Relaxed structures from a DFT study of these cases:
- a 2-atom Mo cluster on Si(111), with one H on each top Si atom
- a single Mo adatom on Si(111), with one H on each top Si atom
- a 3-atom Mo cluster on Si(111), with one H on each top Si atom

They can include metastable forms and reference structures, such as a clean host or a free molecule. Learned potentials proposed many of the starting structures, and made any amorphous part.

A slab (H18MoSi54), relaxed in r2SCAN+rVV10 with the first 27 atoms held:
73
Lattice="11.531 0 0 -5.7655 9.9861 0 0 0 28.5" pbc="T T F"
H 1.922 1.11 2
H 5.766 1.11 2
H 9.609 1.11 2
H 0 4.438 2
H 3.844 4.438 2
H 7.687 4.438 2
H -1.922 7.767 2
H 1.922 7.767 2
H 5.766 7.767 2
Si 1.922 1.11 3.496
Si 5.766 1.11 3.496
Si 9.609 1.11 3.496
Si 0 4.438 3.496
Si 3.844 4.438 3.496
Si 7.687 4.438 3.496
Si -1.922 7.767 3.496
Si 1.922 7.767 3.496
Si 5.766 7.767 3.496
Si 0 0 4.28
Si 3.844 0 4.28
Si 7.687 0 4.28
Si -1.922 3.329 4.28
Si 1.922 3.329 4.28
Si 5.766 3.329 4.28
Si -3.844 6.657 4.28
Si 0 6.657 4.28
Si 3.844 6.657 4.28
Si 3.857 0.007 6.623
Si 11.518 0.007 6.623
Si 1.922 3.33 6.632
Si 5.769 3.325 6.627
Si 9.606 3.324 6.627
Si 7.687 6.648 6.611
Si 0.002 6.661 6.628
Si 3.842 6.661 6.628
Si 7.687 0.002 6.662
Si -3.844 8.879 7.329
Si -0.001 2.223 7.42
Si 3.845 2.223 7.42
Si -1.92 5.546 7.381
Si 5.764 5.546 7.381
Si 1.922 5.551 7.416
Si 7.687 2.23 7.454
Si -0.008 8.87 7.457
Si 3.852 8.87 7.457
Si -3.844 8.946 9.63
Si -1.91 5.503 9.699
Si 5.754 5.503 9.699
Si 0.007 2.232 9.775
Si 3.836 2.231 9.775
Si 7.686 2.22 9.832
Si 1.922 5.537 9.768
Si 0.028 8.901 9.842
Si 3.815 8.901 9.842
Si -1.926 7.766 10.41
Si 5.769 7.766 10.412
Si 1.921 1.11 10.526
Si -0.004 4.45 10.531
Si 3.847 4.45 10.531
Si 5.744 1.14 10.583
Si 9.629 1.14 10.582
Si 7.687 4.43 10.597
Si 1.922 7.732 10.585
Mo -3.844 6.682 11.234
H 1.921 1.039 12.017
H -0.025 4.462 12.024
H 3.87 4.463 12.024
H -2.415 7.671 12.021
H 6.248 7.659 12.023
H 5.73 1.145 12.077
H 9.645 1.145 12.076
H 1.923 7.717 12.079
H 7.693 6.185 12.856

A slab (H18MoSi54), relaxed in r2SCAN+rVV10 with the first 27 atoms held:
73
Lattice="11.531 0 0 -5.7655 9.9861 0 0 0 28.5" pbc="T T F"
H 1.922 1.11 2
H 5.766 1.11 2
H 9.609 1.11 2
H 0 4.438 2
H 3.844 4.438 2
H 7.687 4.438 2
H -1.922 7.767 2
H 1.922 7.767 2
H 5.766 7.767 2
Si 1.922 1.11 3.496
Si 5.766 1.11 3.496
Si 9.609 1.11 3.496
Si 0 4.438 3.496
Si 3.844 4.438 3.496
Si 7.687 4.438 3.496
Si -1.922 7.767 3.496
Si 1.922 7.767 3.496
Si 5.766 7.767 3.496
Si 0 0 4.28
Si 3.844 0 4.28
Si 7.687 0 4.28
Si -1.922 3.329 4.28
Si 1.922 3.329 4.28
Si 5.766 3.329 4.28
Si -3.844 6.657 4.28
Si 0 6.657 4.28
Si 3.844 6.657 4.28
Si 7.69 0.006 6.628
Si 11.524 0.006 6.625
Si 1.911 3.336 6.625
Si 5.775 3.329 6.626
Si 7.691 6.644 6.624
Si -0.002 6.66 6.631
Si 3.845 6.658 6.632
Si -1.921 9.983 6.608
Si -1.923 3.33 6.66
Si 3.839 2.219 7.352
Si 5.767 5.546 7.421
Si 1.921 5.552 7.418
Si -3.847 8.872 7.353
Si -0.001 8.885 7.387
Si 3.843 8.879 7.417
Si 0.008 2.216 7.451
Si 7.679 2.213 7.458
Si -1.918 5.559 7.455
Si 3.909 2.24 9.663
Si -3.868 8.831 9.661
Si 0.007 8.889 9.71
Si -0.021 2.245 9.833
Si 7.706 2.226 9.84
Si -1.916 5.537 9.835
Si 1.939 5.556 9.77
Si 5.763 5.551 9.776
Si 3.845 8.866 9.77
Si 1.941 1.108 10.375
Si 3.85 4.419 10.521
Si -1.908 7.764 10.533
Si 1.908 7.78 10.523
Si 5.772 7.772 10.524
Si 5.796 1.118 10.604
Si 9.616 1.079 10.581
Si 0.032 4.465 10.581
Si 7.672 4.454 10.583
Mo 3.806 0.001 11.321
H 2.4 1.03 12.019
H 3.846 4.368 12.013
H 1.893 7.79 12.016
H 5.819 7.799 12.017
H 9.624 1.064 12.074
H 0.047 4.465 12.074
H 7.657 4.465 12.076
H -2.54 9.111 12.659
H 4.413 0.334 12.866

A slab (H18MoSi54), relaxed in PBEsol with the first 27 atoms held:
73
Lattice="11.531 0 0 -5.7655 9.9861 0 0 0 28.5" pbc="T T F"
H 1.922 1.11 2
H 5.766 1.11 2
H 9.609 1.11 2
H 0 4.438 2
H 3.844 4.438 2
H 7.687 4.438 2
H -1.922 7.767 2
H 1.922 7.767 2
H 5.766 7.767 2
Si 1.922 1.11 3.496
Si 5.766 1.11 3.496
Si 9.609 1.11 3.496
Si 0 4.438 3.496
Si 3.844 4.438 3.496
Si 7.687 4.438 3.496
Si -1.922 7.767 3.496
Si 1.922 7.767 3.496
Si 5.766 7.767 3.496
Si 0 0 4.28
Si 3.844 0 4.28
Si 7.687 0 4.28
Si -1.922 3.329 4.28
Si 1.922 3.329 4.28
Si 5.766 3.329 4.28
Si -3.844 6.657 4.28
Si 0 6.657 4.28
Si 3.844 6.657 4.28
Si 3.844 0.001 6.608
Si 7.693 0.003 6.624
Si 11.53 0 6.624
Si -1.92 3.329 6.646
Si 1.92 3.333 6.624
Si 5.769 3.333 6.625
Si 0.001 6.655 6.625
Si 3.845 6.658 6.629
Si 7.688 6.654 6.624
Si 0.01 2.214 7.429
Si 3.844 2.217 7.372
Si 7.681 2.216 7.429
Si 1.922 5.549 7.416
Si 5.767 5.549 7.417
Si -1.921 5.557 7.431
Si -3.838 8.878 7.373
Si -0.002 8.881 7.371
Si 3.845 8.878 7.416
Si 3.848 2.2 9.69
Si -3.827 8.888 9.692
Si -0.023 8.882 9.688
Si -0.024 2.234 9.796
Si 7.716 2.235 9.795
Si -1.922 5.514 9.8
Si 1.937 5.557 9.768
Si 5.753 5.559 9.769
Si 3.841 8.862 9.768
Si 3.845 4.405 10.518
Si 1.889 7.785 10.518
Si 5.793 7.788 10.518
Si 1.875 1.141 10.567
Si 5.816 1.136 10.56
Si 9.611 1.083 10.554
Si 0.026 4.452 10.556
Si 7.662 4.451 10.556
Si -1.925 7.71 10.561
Mo 3.845 -0.001 11.288
H 3.846 4.381 12.023
H 1.868 7.798 12.023
H 5.815 7.8 12.023
H 9.607 1.087 12.059
H 7.664 4.447 12.06
H 0.022 4.455 12.06
H 3.837 1.042 12.627
H -2.828 9.437 12.61
H -1.003 9.444 12.605

A slab (H18MoSi54), relaxed in rev-vdW-DF2 with the first 27 atoms held:
73
Lattice="11.531 0 0 -5.7655 9.9861 0 0 0 28.5" pbc="T T F"
H 1.922 1.11 2
H 5.766 1.11 2
H 9.609 1.11 2
H 0 4.438 2
H 3.844 4.438 2
H 7.687 4.438 2
H -1.922 7.767 2
H 1.922 7.767 2
H 5.766 7.767 2
Si 1.922 1.11 3.496
Si 5.766 1.11 3.496
Si 9.609 1.11 3.496
Si 0 4.438 3.496
Si 3.844 4.438 3.496
Si 7.687 4.438 3.496
Si -1.922 7.767 3.496
Si 1.922 7.767 3.496
Si 5.766 7.767 3.496
Si 0 0 4.28
Si 3.844 0 4.28
Si 7.687 0 4.28
Si -1.922 3.329 4.28
Si 1.922 3.329 4.28
Si 5.766 3.329 4.28
Si -3.844 6.657 4.28
Si 0 6.657 4.28
Si 3.844 6.657 4.28
Si 7.689 0.006 6.637
Si 11.524 0.006 6.634
Si 1.911 3.336 6.635
Si 5.775 3.33 6.634
Si 7.69 6.643 6.632
Si -0.002 6.661 6.64
Si 3.845 6.658 6.64
Si -1.922 9.981 6.616
Si -1.923 3.331 6.667
Si 3.84 2.217 7.366
Si 5.766 5.546 7.439
Si 1.921 5.552 7.435
Si -3.846 8.87 7.371
Si -0.002 8.886 7.407
Si 3.843 8.879 7.435
Si 0.007 2.216 7.468
Si 7.679 2.214 7.474
Si -1.918 5.559 7.469
Si 3.918 2.234 9.682
Si -3.863 8.83 9.685
Si 0.001 8.896 9.737
Si 1.939 5.557 9.795
Si 5.76 5.552 9.802
Si 3.843 8.866 9.795
Si -0.028 2.249 9.856
Si 7.709 2.23 9.863
Si -1.916 5.535 9.855
Si 1.936 1.115 10.394
Si 9.615 1.078 10.614
Si 3.849 4.414 10.552
Si 0.032 4.468 10.614
Si 7.671 4.456 10.614
Si -1.907 7.755 10.586
Si 1.903 7.783 10.555
Si 5.774 7.775 10.558
Si 5.809 1.125 10.662
Mo 3.8 0.008 11.356
H 2.432 1.073 12.065
H 9.624 1.065 12.118
H 3.843 4.364 12.055
H 0.046 4.467 12.118
H 7.659 4.467 12.118
H 1.89 7.791 12.059
H 5.817 7.8 12.061
H -2.637 9.132 12.678
H 4.436 0.326 12.91

A slab (H18Mo2Si54), relaxed in r2SCAN+rVV10 with the first 27 atoms held:
74
Lattice="11.531 0 0 -5.7655 9.9861 0 0 0 28.5" pbc="T T F"
H 1.922 1.11 2
H 5.766 1.11 2
H 9.609 1.11 2
H 0 4.438 2
H 3.844 4.438 2
H 7.687 4.438 2
H -1.922 7.767 2
H 1.922 7.767 2
H 5.766 7.767 2
Si 1.922 1.11 3.496
Si 5.766 1.11 3.496
Si 9.609 1.11 3.496
Si 0 4.438 3.496
Si 3.844 4.438 3.496
Si 7.687 4.438 3.496
Si -1.922 7.767 3.496
Si 1.922 7.767 3.496
Si 5.766 7.767 3.496
Si 0 0 4.28
Si 3.844 0 4.28
Si 7.687 0 4.28
Si -1.922 3.329 4.28
Si 1.922 3.329 4.28
Si 5.766 3.329 4.28
Si -3.844 6.657 4.28
Si 0 6.657 4.28
Si 3.844 6.657 4.28
Si 3.838 0.002 6.641
Si 11.525 0.004 6.636
Si -1.897 3.347 6.619
Si 1.928 3.342 6.639
Si 5.793 3.313 6.621
Si 3.835 6.645 6.639
Si -0.02 6.668 6.641
Si 7.683 6.661 6.641
Si 1.919 9.956 6.619
Si 7.727 2.196 7.34
Si 0.007 2.226 7.428
Si 3.865 2.233 7.412
Si 5.764 5.523 7.412
Si 1.896 5.563 7.438
Si -3.856 8.884 7.443
Si 3.841 8.867 7.428
Si -1.941 5.553 7.454
Si -0.014 8.89 7.454
Si 7.714 2.204 9.655
Si -0.025 2.247 9.783
Si 3.774 2.325 9.757
Si -2.009 5.559 9.823
Si 1.818 5.608 9.792
Si 5.64 5.555 9.757
Si -3.873 8.893 9.804
Si -0.053 8.946 9.823
Si 3.807 8.884 9.783
Si 1.9 1.145 10.532
Si 9.594 1.119 10.526
Si 5.724 7.768 10.533
Si 5.829 1.191 10.568
Si 7.648 4.342 10.569
Si -0.075 4.46 10.569
Si -1.96 7.789 10.585
Si 1.865 7.821 10.569
Si 3.681 4.532 10.661
H 1.941 1.188 12.034
H 9.533 1.153 12.018
H 5.707 7.712 12.035
H -0.051 4.444 12.063
H -1.973 7.797 12.08
H 1.891 7.808 12.063
Mo 4.782 2.654 12.202
Mo 5.857 4.515 12.202
H 5.743 1.572 13.146
H 7.273 4.223 13.148
H 5.03 3.752 13.754

A slab (H18Mo2Si54), relaxed in r2SCAN+rVV10 with the first 27 atoms held:
74
Lattice="11.531 0 0 -5.7655 9.9861 0 0 0 28.5" pbc="T T F"
H 1.922 1.11 2
H 5.766 1.11 2
H 9.609 1.11 2
H 0 4.438 2
H 3.844 4.438 2
H 7.687 4.438 2
H -1.922 7.767 2
H 1.922 7.767 2
H 5.766 7.767 2
Si 1.922 1.11 3.496
Si 5.766 1.11 3.496
Si 9.609 1.11 3.496
Si 0 4.438 3.496
Si 3.844 4.438 3.496
Si 7.687 4.438 3.496
Si -1.922 7.767 3.496
Si 1.922 7.767 3.496
Si 5.766 7.767 3.496
Si 0 0 4.28
Si 3.844 0 4.28
Si 7.687 0 4.28
Si -1.922 3.329 4.28
Si 1.922 3.329 4.28
Si 5.766 3.329 4.28
Si -3.844 6.657 4.28
Si 0 6.657 4.28
Si 3.844 6.657 4.28
Si 0.012 0.003 6.62
Si 3.851 0.011 6.633
Si 7.685 0.008 6.635
Si 1.927 3.334 6.629
Si 9.583 3.336 6.624
Si 3.844 6.644 6.63
Si -0.004 6.662 6.637
Si 7.685 6.655 6.635
Si 5.755 3.325 6.651
Si -0.018 2.237 7.358
Si -1.925 5.549 7.436
Si 1.914 5.552 7.436
Si -3.833 8.876 7.407
Si -0.001 8.882 7.434
Si 3.852 8.87 7.374
Si 3.829 2.22 7.461
Si 7.678 2.221 7.457
Si 5.762 5.553 7.452
Si -0.001 2.192 9.682
Si 3.83 8.941 9.718
Si 3.776 2.2 9.828
Si 7.662 2.216 9.825
Si -1.93 5.542 9.797
Si 1.921 5.566 9.799
Si 5.742 5.553 9.827
Si -3.814 8.912 9.753
Si -0.007 8.894 9.791
Si 0 4.397 10.504
Si 1.934 7.805 10.535
Si 5.768 7.828 10.475
Si 1.861 1.083 10.64
Si 5.724 1.122 10.579
Si 9.61 1.139 10.581
Si 3.818 4.431 10.578
Si 7.675 4.446 10.578
Si -1.924 7.767 10.552
H 0.003 4.281 12.017
H -1.946 7.783 12.047
H 1.978 7.83 12.035
H 5.737 7.979 12.031
H 5.733 1.099 12.073
H 3.804 4.452 12.074
H 7.686 4.459 12.073
Mo 4.797 9.851 12.476
Mo 0.322 1.529 12.558
H 1.483 0.887 13.646
H 10.039 0.967 13.746

A slab (H18Mo2Si54), relaxed in r2SCAN+rVV10 with the first 27 atoms held:
74
Lattice="11.531 0 0 -5.7655 9.9861 0 0 0 28.5" pbc="T T F"
H 1.922 1.11 2
H 5.766 1.11 2
H 9.609 1.11 2
H 0 4.438 2
H 3.844 4.438 2
H 7.687 4.438 2
H -1.922 7.767 2
H 1.922 7.767 2
H 5.766 7.767 2
Si 1.922 1.11 3.496
Si 5.766 1.11 3.496
Si 9.609 1.11 3.496
Si 0 4.438 3.496
Si 3.844 4.438 3.496
Si 7.687 4.438 3.496
Si -1.922 7.767 3.496
Si 1.922 7.767 3.496
Si 5.766 7.767 3.496
Si 0 0 4.28
Si 3.844 0 4.28
Si 7.687 0 4.28
Si -1.922 3.329 4.28
Si 1.922 3.329 4.28
Si 5.766 3.329 4.28
Si -3.844 6.657 4.28
Si 0 6.657 4.28
Si 3.844 6.657 4.28
Si 0.003 0.008 6.63
Si 7.672 0.007 6.633
Si 1.923 3.311 6.623
Si 5.756 3.333 6.639
Si 9.602 3.33 6.636
Si -3.84 6.67 6.631
Si -0.01 6.663 6.632
Si 3.823 6.675 6.622
Si -1.91 9.984 6.645
Si -0.006 2.226 7.434
Si 3.839 2.218 7.446
Si 7.677 2.226 7.435
Si 1.908 5.529 7.375
Si -1.931 5.55 7.432
Si 5.751 5.576 7.384
Si -3.846 8.886 7.439
Si 3.839 8.899 7.4
Si 0.005 8.87 7.467
Si 5.711 5.509 9.733
Si 1.917 5.563 9.707
Si 3.798 8.888 9.741
Si -0.004 2.228 9.792
Si 3.857 2.208 9.808
Si 7.673 2.207 9.793
Si -1.953 5.552 9.79
Si 0.047 8.834 9.837
Si -3.826 8.88 9.807
Si 9.606 1.11 10.549
Si 7.644 4.435 10.538
Si 0 4.47 10.514
Si 5.731 7.775 10.463
Si 1.914 1.12 10.569
Si 5.765 1.08 10.577
Si 3.791 4.421 10.589
Si 1.977 7.739 10.637
Si -1.911 7.763 10.575
H 9.6 1.085 12.043
H 0.06 4.516 12.02
H 7.602 4.472 12.037
H 5.673 7.708 12.031
H 1.9 1.121 12.064
H 5.769 1.113 12.071
H -1.941 7.746 12.07
Mo 4.627 5.934 12.35
Mo 2.557 6.287 12.603
H 2.643 7.704 13.555
H 3.949 5.146 13.794

A slab (H18Mo2Si54), relaxed in r2SCAN+rVV10 with the first 27 atoms held:
74
Lattice="11.531 0 0 -5.7655 9.9861 0 0 0 28.5" pbc="T T F"
H 1.922 1.11 2
H 5.766 1.11 2
H 9.609 1.11 2
H 0 4.438 2
H 3.844 4.438 2
H 7.687 4.438 2
H -1.922 7.767 2
H 1.922 7.767 2
H 5.766 7.767 2
Si 1.922 1.11 3.496
Si 5.766 1.11 3.496
Si 9.609 1.11 3.496
Si 0 4.438 3.496
Si 3.844 4.438 3.496
Si 7.687 4.438 3.496
Si -1.922 7.767 3.496
Si 1.922 7.767 3.496
Si 5.766 7.767 3.496
Si 0 0 4.28
Si 3.844 0 4.28
Si 7.687 0 4.28
Si -1.922 3.329 4.28
Si 1.922 3.329 4.28
Si 5.766 3.329 4.28
Si -3.844 6.657 4.28
Si 0 6.657 4.28
Si 3.844 6.657 4.28
Si 11.528 0.004 6.638
Si -1.916 3.339 6.633
Si 1.918 3.337 6.633
Si 5.776 3.329 6.619
Si -3.837 6.662 6.629
Si 3.818 6.665 6.624
Si -1.923 9.972 6.629
Si 1.92 9.984 6.636
Si -0.007 6.656 6.651
Si -0.001 2.224 7.433
Si 3.847 2.211 7.369
Si 7.696 2.219 7.41
Si 5.748 5.564 7.352
Si -3.851 8.88 7.436
Si 3.841 8.877 7.437
Si -1.933 5.55 7.457
Si 1.914 5.549 7.458
Si -0.003 8.884 7.456
Si 3.83 2.283 9.709
Si 5.765 5.514 9.675
Si -0.006 2.235 9.79
Si 7.717 2.253 9.757
Si -1.982 5.532 9.822
Si 1.903 5.542 9.828
Si -3.843 8.893 9.799
Si -0.02 8.886 9.833
Si 3.836 8.868 9.799
Si 1.937 1.147 10.533
Si 5.762 1.179 10.481
Si 5.768 7.719 10.499
Si 9.609 1.108 10.552
Si -0.037 4.45 10.576
Si 7.636 4.415 10.632
Si 3.849 4.458 10.586
Si -1.945 7.759 10.578
Si 1.911 7.772 10.58
H 9.59 1.123 12.047
H 1.98 1.173 12.032
H 5.723 1.353 12.033
H 5.771 7.588 12.015
H -0.033 4.426 12.071
H -1.963 7.775 12.073
H 1.925 7.785 12.075
Mo 4.83 3.278 12.534
Mo 6.103 4.952 12.524
H 7.271 4.387 13.647
H 4.25 4.412 13.74

A slab (H18Mo2Si54), relaxed in r2SCAN+rVV10 with the first 27 atoms held:
74
Lattice="11.531 0 0 -5.7655 9.9861 0 0 0 28.5" pbc="T T F"
H 1.922 1.11 2
H 5.766 1.11 2
H 9.609 1.11 2
H 0 4.438 2
H 3.844 4.438 2
H 7.687 4.438 2
H -1.922 7.767 2
H 1.922 7.767 2
H 5.766 7.767 2
Si 1.922 1.11 3.496
Si 5.766 1.11 3.496
Si 9.609 1.11 3.496
Si 0 4.438 3.496
Si 3.844 4.438 3.496
Si 7.687 4.438 3.496
Si -1.922 7.767 3.496
Si 1.922 7.767 3.496
Si 5.766 7.767 3.496
Si 0 0 4.28
Si 3.844 0 4.28
Si 7.687 0 4.28
Si -1.922 3.329 4.28
Si 1.922 3.329 4.28
Si 5.766 3.329 4.28
Si -3.844 6.657 4.28
Si 0 6.657 4.28
Si 3.844 6.657 4.28
Si -0.001 0.001 6.631
Si -1.893 3.342 6.616
Si 1.932 3.337 6.635
Si 5.795 3.312 6.619
Si 3.841 6.644 6.635
Si -3.841 6.658 6.635
Si -0.015 6.666 6.635
Si -1.922 9.984 6.635
Si 1.925 9.955 6.616
Si 7.731 2.194 7.33
Si 0.013 2.221 7.418
Si 3.87 2.226 7.401
Si -1.932 5.549 7.441
Si 5.772 5.522 7.402
Si 1.903 5.559 7.423
Si -3.848 8.879 7.422
Si -0.006 8.885 7.44
Si 3.849 8.864 7.418
Si 7.717 2.202 9.642
Si 3.772 2.31 9.74
Si 5.651 5.565 9.741
Si -0.018 2.24 9.77
Si -1.994 5.557 9.807
Si 1.827 5.603 9.772
Si -3.863 8.888 9.775
Si -0.044 8.934 9.807
Si 3.817 8.882 9.77
Si 1.903 1.126 10.514
Si 9.599 1.116 10.503
Si 5.834 1.179 10.542
Si 7.661 4.344 10.542
Si -0.062 4.454 10.546
Si 1.877 7.813 10.546
Si 5.742 7.775 10.514
Si 3.693 4.525 10.617
Si -1.953 7.785 10.561
H 1.948 1.149 12.015
H 9.541 1.149 11.995
H -0.034 4.44 12.04
H 5.744 7.725 12.015
H 1.903 7.796 12.04
Mo 4.778 2.652 12.148
Mo 5.857 4.521 12.148
H -1.967 7.793 12.055
H 5.723 1.566 13.11
H 7.269 4.245 13.111
H 4.995 3.773 13.69

A slab (H18Mo2Si54), relaxed in r2SCAN+rVV10 with the first 27 atoms held:
74
Lattice="11.531 0 0 -5.7655 9.9861 0 0 0 28.5" pbc="T T F"
H 1.922 1.11 2
H 5.766 1.11 2
H 9.609 1.11 2
H 0 4.438 2
H 3.844 4.438 2
H 7.687 4.438 2
H -1.922 7.767 2
H 1.922 7.767 2
H 5.766 7.767 2
Si 1.922 1.11 3.496
Si 5.766 1.11 3.496
Si 9.609 1.11 3.496
Si 0 4.438 3.496
Si 3.844 4.438 3.496
Si 7.687 4.438 3.496
Si -1.922 7.767 3.496
Si 1.922 7.767 3.496
Si 5.766 7.767 3.496
Si 0 0 4.28
Si 3.844 0 4.28
Si 7.687 0 4.28
Si -1.922 3.329 4.28
Si 1.922 3.329 4.28
Si 5.766 3.329 4.28
Si -3.844 6.657 4.28
Si 0 6.657 4.28
Si 3.844 6.657 4.28
Si -0.001 0.004 6.631
Si -1.905 3.341 6.625
Si 1.934 3.33 6.636
Si 5.793 3.326 6.619
Si -0.01 6.649 6.638
Si 3.828 6.654 6.628
Si 7.686 6.657 6.636
Si -1.916 9.968 6.623
Si 1.925 9.967 6.62
Si 0.009 2.224 7.42
Si 3.88 2.206 7.37
Si 7.713 2.2 7.365
Si 1.913 5.548 7.434
Si 5.751 5.545 7.397
Si -3.845 8.881 7.416
Si 0.003 8.872 7.427
Si 3.848 8.871 7.419
Si -1.934 5.551 7.451
Si 7.721 2.245 9.692
Si 3.795 2.303 9.697
Si 5.744 5.584 9.728
Si -0.023 2.249 9.773
Si -1.986 5.556 9.816
Si 1.862 5.572 9.791
Si -3.837 8.919 9.767
Si -0.022 8.896 9.79
Si 3.833 8.882 9.773
Si 5.789 1.169 10.445
Si 9.598 1.117 10.515
Si 1.915 1.162 10.506
Si 1.906 7.792 10.549
Si 5.778 7.794 10.505
Si 7.652 4.394 10.562
Si -0.051 4.461 10.557
Si 3.779 4.503 10.582
Si -1.944 7.787 10.554
H 9.558 1.14 12.009
H 1.983 1.177 12.006
H 5.792 7.743 12.009
H -1.95 7.815 12.049
H 1.913 7.799 12.044
H 5.822 1.176 12.059
Mo 4.738 2.841 12.14
H -0.027 4.435 12.051
Mo 5.891 4.685 12.26
H 7.251 4.294 13.247
H 4.782 3.839 13.683

A slab (H18Mo2Si54), relaxed in PBEsol with the first 27 atoms held:
74
Lattice="11.531 0 0 -5.7655 9.9861 0 0 0 28.5" pbc="T T F"
H 1.922 1.11 2
H 5.766 1.11 2
H 9.609 1.11 2
H 0 4.438 2
H 3.844 4.438 2
H 7.687 4.438 2
H -1.922 7.767 2
H 1.922 7.767 2
H 5.766 7.767 2
Si 1.922 1.11 3.496
Si 5.766 1.11 3.496
Si 9.609 1.11 3.496
Si 0 4.438 3.496
Si 3.844 4.438 3.496
Si 7.687 4.438 3.496
Si -1.922 7.767 3.496
Si 1.922 7.767 3.496
Si 5.766 7.767 3.496
Si 0 0 4.28
Si 3.844 0 4.28
Si 7.687 0 4.28
Si -1.922 3.329 4.28
Si 1.922 3.329 4.28
Si 5.766 3.329 4.28
Si -3.844 6.657 4.28
Si 0 6.657 4.28
Si 3.844 6.657 4.28
Si 0 0 6.629
Si -1.887 3.342 6.614
Si 1.935 3.337 6.632
Si 5.8 3.309 6.615
Si 3.843 6.642 6.632
Si -3.839 6.66 6.632
Si -0.015 6.666 6.633
Si 1.927 9.949 6.614
Si -1.922 9.98 6.632
Si 7.737 2.19 7.319
Si 0.018 2.219 7.415
Si 3.874 2.224 7.389
Si -1.933 5.549 7.436
Si 5.777 5.52 7.39
Si 1.903 5.559 7.416
Si -3.848 8.879 7.423
Si -0.006 8.885 7.436
Si 3.852 8.861 7.415
Si 7.725 2.197 9.63
Si 3.763 2.329 9.722
Si 5.63 5.562 9.722
Si -0.014 2.241 9.764
Si -2.009 5.557 9.799
Si 1.806 5.615 9.76
Si -3.866 8.889 9.776
Si -0.052 8.947 9.799
Si 3.818 8.878 9.764
Si 1.911 1.133 10.506
Si 9.605 1.112 10.492
Si 5.833 1.194 10.534
Si 7.648 4.338 10.534
Si -0.076 4.456 10.533
Si -1.954 7.785 10.55
Si 1.868 7.823 10.533
Si 5.74 7.765 10.507
Si 3.669 4.539 10.607
H 9.543 1.148 11.995
H 1.969 1.17 12.02
H -0.042 4.444 12.038
H 5.736 7.696 12.02
H 1.896 7.801 12.038
Mo 4.751 2.663 12.102
Mo 5.835 4.539 12.103
H -1.962 7.79 12.055
H 5.743 1.582 13.028
H 7.267 4.223 13.029
H 4.99 3.776 13.639

A slab (H18Mo2Si54), relaxed in rev-vdW-DF2 with the first 27 atoms held:
74
Lattice="11.531 0 0 -5.7655 9.9861 0 0 0 28.5" pbc="T T F"
H 1.922 1.11 2
H 5.766 1.11 2
H 9.609 1.11 2
H 0 4.438 2
H 3.844 4.438 2
H 7.687 4.438 2
H -1.922 7.767 2
H 1.922 7.767 2
H 5.766 7.767 2
Si 1.922 1.11 3.496
Si 5.766 1.11 3.496
Si 9.609 1.11 3.496
Si 0 4.438 3.496
Si 3.844 4.438 3.496
Si 7.687 4.438 3.496
Si -1.922 7.767 3.496
Si 1.922 7.767 3.496
Si 5.766 7.767 3.496
Si 0 0 4.28
Si 3.844 0 4.28
Si 7.687 0 4.28
Si -1.922 3.329 4.28
Si 1.922 3.329 4.28
Si 5.766 3.329 4.28
Si -3.844 6.657 4.28
Si 0 6.657 4.28
Si 3.844 6.657 4.28
Si 11.529 0.001 6.639
Si -1.892 3.343 6.624
Si 1.933 3.337 6.644
Si 5.796 3.311 6.627
Si 3.842 6.644 6.644
Si -3.841 6.659 6.643
Si -0.015 6.666 6.643
Si -1.922 9.983 6.643
Si 1.925 9.953 6.624
Si 7.732 2.193 7.344
Si 0.014 2.221 7.435
Si 3.871 2.226 7.419
Si 5.774 5.521 7.42
Si 1.903 5.559 7.44
Si -3.848 8.879 7.439
Si 3.849 8.864 7.435
Si -1.932 5.55 7.456
Si -0.007 8.884 7.456
Si 7.712 2.205 9.663
Si -0.02 2.24 9.794
Si 3.773 2.317 9.769
Si -1.999 5.559 9.828
Si 1.819 5.607 9.796
Si 5.645 5.56 9.769
Si -3.865 8.889 9.799
Si -0.048 8.938 9.828
Si 3.815 8.883 9.794
Si 1.903 1.128 10.544
Si 9.595 1.118 10.534
Si 5.74 7.773 10.545
Si 5.835 1.179 10.584
Si 7.662 4.343 10.584
Si -0.068 4.455 10.577
Si -1.955 7.786 10.592
Si 1.873 7.818 10.577
Si 3.681 4.532 10.662
H 9.538 1.151 12.037
H 1.939 1.148 12.056
H -0.04 4.441 12.081
H 5.741 7.733 12.056
H -1.967 7.793 12.097
H 1.9 7.8 12.081
Mo 4.766 2.651 12.197
Mo 5.852 4.532 12.198
H 5.708 1.574 13.193
H 7.256 4.255 13.193
H 4.96 3.793 13.732
